Relaxed surfaces of SrCaBe2O4 (Pc)

Miller indices refer to the conventional cell with roughly a = 5.3 Å, b = 6.8 Å, c = 5.2 Å, beta = 113.5°. A slab's termination, or an adsorbate's site, needn't be the most stable one. Unless it was free, the lattice is the bulk crystal's, which may come from another functional.

A (100) slab (12 Be, 6 Ca, 24 O and 6 Sr atoms), relaxed in r2SCAN+rVV10 with the first 16 atoms held:
48
Lattice="5.1876 0 0 0 6.8474 0 0 0 29.0931" pbc="T T F"
Be 3.213 0.753 12.603
Be 0.619 6.094 12.603
O 4.77 0.427 13.034
O 2.177 6.421 13.034
O 2.885 2.313 13.207
O 0.291 4.535 13.207
Ca 0.653 2.327 13.835
Ca 3.247 4.521 13.835
Sr 3.315 1.238 15.443
Sr 0.721 5.609 15.443
O 0.866 1.136 15.88
O 4.572 3.315 15.925
O 1.978 3.532 15.925
O 3.46 5.711 15.88
Be 0.74 2.667 16.49
Be 3.334 4.18 16.49
Be 0.249 0.773 7.895
Be 2.843 6.075 7.895
O 1.715 0.285 8.054
O 4.309 6.562 8.054
O 5.171 2.271 8.284
O 2.577 4.576 8.284
Ca 2.862 2.272 8.63
Ca 0.269 4.576 8.63
Sr 0.29 1.307 10.583
Sr 2.883 5.54 10.583
O 3.001 1.12 10.97
O 0.407 5.727 10.97
O 1.553 3.344 11.078
O 4.147 3.504 11.078
Be 2.893 2.653 11.531
Be 0.299 4.195 11.531
Be 1.006 0.777 17.513
Be 3.599 6.07 17.513
O 2.458 0.26 17.963
O 5.051 6.588 17.963
O 0.794 2.36 18.152
O 3.388 4.487 18.152
Ca 3.688 2.136 18.517
Ca 1.094 4.712 18.517
Sr 1.127 1.261 20.474
Sr 3.721 5.586 20.474
O 3.756 1.2 20.663
O 1.162 5.647 20.663
Be 3.73 2.641 21.216
O 2.413 3.39 21.172
O 5.007 3.458 21.172
Be 1.136 4.206 21.216

A (010) slab (8 Be, 4 Ca, 16 O and 4 Sr atoms), relaxed in r2SCAN+rVV10:
32
Lattice="5.1876 0 0 -2.1344 4.9033 0 0 0 28.2418" pbc="T T F"
O 4.396 0.779 7.785
Sr 3.068 3.286 8.019
Be 3.114 0.262 8.335
O 0.512 3.691 8.42
O 2.339 1.052 9.463
Ca 0.206 1.68 9.568
Be 0.072 4.301 9.931
O -1.37 3.719 10.275
O 1.199 4.027 11.015
Be 2.762 4.26 11.361
O -0.065 0.981 11.793
Ca 2.834 1.419 11.767
O 3.044 3.571 12.859
Sr 0.291 3.107 12.999
Be 0.21 0.293 13.317
O 1.744 0.704 13.746
O 4.338 0.704 14.496
Be 2.804 0.293 14.925
Sr 2.885 3.107 15.243
O 0.45 3.571 15.383
O 2.529 0.981 16.449
Ca 0.24 1.419 16.475
Be 0.168 4.26 16.881
O -1.394 4.027 17.227
O 1.224 3.719 17.967
Be 2.666 4.301 18.31
Ca 2.8 1.68 18.674
O -0.255 1.052 18.779
O 3.106 3.691 19.822
Be 0.52 0.262 19.907
Sr 0.474 3.286 20.223
O 1.802 0.779 20.456

A (120) slab (16 Be, 8 Ca, 32 O and 8 Sr atoms), relaxed in r2SCAN+rVV10 with the first 25 atoms held:
64
Lattice="5.1876 0 0 0.9187 11.9606 0 0 0 26.3165" pbc="T T F"
O 1.978 5.15 11.063
O 4.572 5.026 11.241
Be 3.213 0.836 11.44
O 3.344 7.516 11.492
Ca 1.112 8.023 11.863
Sr 3.775 9.965 11.892
O 4.77 1.002 11.955
Be 0.74 5.118 12.096
O 1.325 10.381 12.058
O 2.177 0.514 12.654
Sr 3.315 3.442 12.668
Be 1.538 11.934 12.675
O 0.866 3.742 13.002
O 0.75 6.244 13.314
Ca 3.706 6.767 13.662
Be 1.2 10.005 13.663
O 5.031 9.171 13.87
O 2.437 9.046 14.049
Be 1.079 4.856 14.247
O 1.21 11.536 14.299
Ca 3.247 0.082 14.67
Sr 0.721 2.024 14.699
O 2.636 5.022 14.762
O 3.46 2.441 14.865
Be 3.794 9.138 14.903
O 5.854 10.227 8.075
Ca 3.71 10.648 8.122
O 1.882 1.116 8.271
Be 0.755 2.188 8.257
O 1.038 3.699 8.533
O 4.533 1.803 8.83
Be 1.116 9.095 8.972
Ca 3.264 3.853 9.055
Sr 0.8 6.017 9.061
O 3.437 6.299 9.197
Be 3.081 1.232 9.31
O 2.643 9.01 9.337
Be 3.665 7.849 9.777
O 5.276 8.256 9.814
Sr 1.33 11.712 9.846
O 4.038 11.745 10.152
O 2.765 2.231 10.633
Ca 0.609 2.851 10.819
Be 3.329 5.972 10.817
O 5.242 4.617 15.419
Sr 1.188 7.316 15.423
Be 3.704 4.078 15.502
O 3.936 7.705 15.766
O 3.817 10.256 16.13
Ca 1.448 10.294 16.513
Be 3.245 2.251 16.638
O 4.282 1.095 17.003
O 1.673 1.869 16.962
Be 3.872 8.82 16.994
O 3.45 3.828 17.128
Ca 1.132 4.098 17.279
Be 0.554 0.946 17.513
Sr 3.743 6.247 17.686
O 2.518 8.531 17.747
O 5.17 8.815 17.888
O 1.099 6.31 17.957
Be 1.188 7.884 18.115
O 1.752 11.612 18.261
Sr 4.168 11.319 18.368

A (10-2) slab (16 Be, 8 Ca, 32 O and 8 Sr atoms), relaxed in r2SCAN+rVV10 with the first 28 atoms held:
64
Lattice="6.8474 0 0 0 9.8496 0 0 0 25.2623" pbc="T T F"
O 4.535 3.244 10.971
O 2.313 8.169 10.971
Be 4.18 4.858 11.113
Be 2.667 9.783 11.113
Sr 5.609 0.977 11.191
Sr 1.238 5.902 11.191
O 1.136 0.528 11.295
Ca 2.327 2.585 11.273
O 5.711 5.453 11.295
Ca 4.521 7.51 11.273
Be 6.094 3.814 11.355
Be 0.753 8.739 11.355
O 3.532 0.38 12.397
O 3.315 5.305 12.397
O 6.421 3.24 12.865
O 0.427 8.165 12.865
O 2.313 3.002 13.554
O 4.535 7.927 13.554
Be 2.667 4.616 13.695
Be 4.18 9.541 13.695
Sr 1.238 0.735 13.774
Sr 5.609 5.66 13.774
O 5.711 0.287 13.877
Ca 4.521 2.343 13.856
Be 0.753 3.572 13.937
O 1.136 5.211 13.877
Ca 2.327 7.268 13.856
Be 6.094 8.497 13.937
O 6.296 3.82 7.915
O 0.552 8.744 7.915
Sr 1.033 1.292 8.313
Sr 5.815 6.217 8.313
O 2.325 3.42 8.499
O 4.522 8.345 8.499
Ca 4.547 2.834 8.702
Ca 2.3 7.759 8.702
O 5.608 0.748 8.773
Be 0.665 4.029 8.835
Be 2.56 4.886 8.848
O 1.239 5.672 8.773
Be 6.182 8.954 8.835
Be 4.288 9.811 8.848
O 3.171 0.604 9.654
O 3.677 5.529 9.654
O 0.468 3.5 10.364
O 6.38 8.425 10.364
O 3.301 0.157 14.975
O 3.547 5.082 14.975
O 0.44 3.021 15.495
O 6.407 7.946 15.495
O 4.652 2.702 16.03
O 2.195 7.627 16.03
Be 5.967 3.508 16.116
Be 0.88 8.432 16.116
Be 4.018 4.274 16.328
Be 2.829 9.199 16.328
Sr 5.624 0.469 16.432
Sr 1.223 5.394 16.432
O 1.228 0.021 16.534
O 5.619 4.946 16.534
Ca 2.408 2.107 16.589
Ca 4.439 7.032 16.589
O 2.875 4.117 17.358
O 3.973 9.042 17.358
